Relaxed point defects in Na8Mg9Al6SiP16 (P1)

Each is one defect in a periodic cell, named by the atoms that it adds and removes. Nearby atoms may have rearranged, and its site needn't be the most stable one. Unless it was free, the lattice is the bulk crystal's, which may come from another functional.

One P vacancy (Al12Mg18Na16P31Si2, charge -1), relaxed in r2SCAN:
79
Lattice="-7.0692 -8.2471 -7.1207 7.0722 -8.2467 -7.1204 7.0601 -8.2695 7.1204" pbc="T T T"
P 0.588 -15.616 -12.271
Al 0.583 -15.446 -9.864
Mg 0.66 -11.494 -9.827
Mg 4.128 -17.462 -9.685
Si 4.285 -13.532 -9.658
P 3.066 -19.723 -9.103
P -0.797 -13.565 -9.143
P 3.105 -11.657 -9.075
P -3.972 -11.641 -9.11
P 2.877 -15.324 -9.049
Na 1.78 -9.402 -7.188
Na 5.328 -19.628 -7.123
Na 1.741 -17.605 -7.108
Na 1.779 -13.431 -7.091
Na -1.749 -11.379 -7.136
Na 5.333 -11.377 -7.109
Na -5.258 -9.272 -7.094
Na 5.296 -15.574 -7.038
P 7.653 -19.609 -5.286
P 4.227 -17.619 -5.273
P 0.677 -11.275 -5.183
P 7.777 -11.286 -5.188
P 4.228 -9.457 -5.192
P -2.856 -9.353 -5.166
P 0.482 -15.64 -5.149
P 7.595 -15.642 -5.142
P 4.016 -13.368 -5.129
P 0.351 -7.269 -5.069
Mg 6.456 -21.719 -4.69
Mg 2.867 -19.647 -4.621
Mg 2.93 -15.582 -4.602
Mg -0.6 -13.422 -4.563
Mg 6.482 -13.432 -4.625
Mg 2.842 -7.402 -4.609
Mg -3.938 -6.933 -4.642
Al 6.496 -17.668 -4.543
Al 2.983 -11.362 -4.46
Al 6.553 -9.364 -4.474
Al -4.072 -11.302 -4.441
Al -0.572 -9.35 -4.438
Si 4.073 -5.268 -2.801
Mg 11.177 -17.68 -2.655
Mg 4.139 -17.646 -2.673
Al 0.548 -15.539 -2.703
Al 7.637 -15.53 -2.716
Al 4.089 -13.539 -2.69
Al 11.151 -13.523 -2.655
Mg 7.688 -11.473 -2.582
Mg 0.597 -11.442 -2.551
Mg 4.173 -9.274 -2.585
Al 0.52 -7.134 -2.631
Mg 0.589 -3.292 -2.609
P 6.603 -17.564 -2.056
P 2.856 -15.492 -1.981
P 6.388 -13.601 -1.98
P 3.059 -11.495 -2.017
P -0.459 -9.207 -1.99
P 6.63 -9.227 -2.025
P 2.899 -7.094 -1.992
P 9.927 -15.479 -1.937
P -0.682 -13.597 -1.945
P -0.63 -5.313 -1.599
Na 5.285 -15.655 -0.143
Na 1.743 -13.505 -0.094
Na 5.332 -11.351 -0.118
Na 12.367 -15.636 -0.019
Na 5.299 -7.307 0.016
Na 8.655 -13.529 0.052
Na 1.803 -9.408 0.059
Na 1.823 -5.181 0.068
P 7.458 -11.447 1.915
P 4.21 -9.451 1.865
P 11.084 -13.558 2.012
P 4.021 -5.096 2.018
Mg 5.942 -13.464 2.529
Mg 3.077 -11.736 2.452
Mg 2.964 -7.36 2.544
Al 6.447 -9.424 2.604
P 6.585 -9.309 5.086
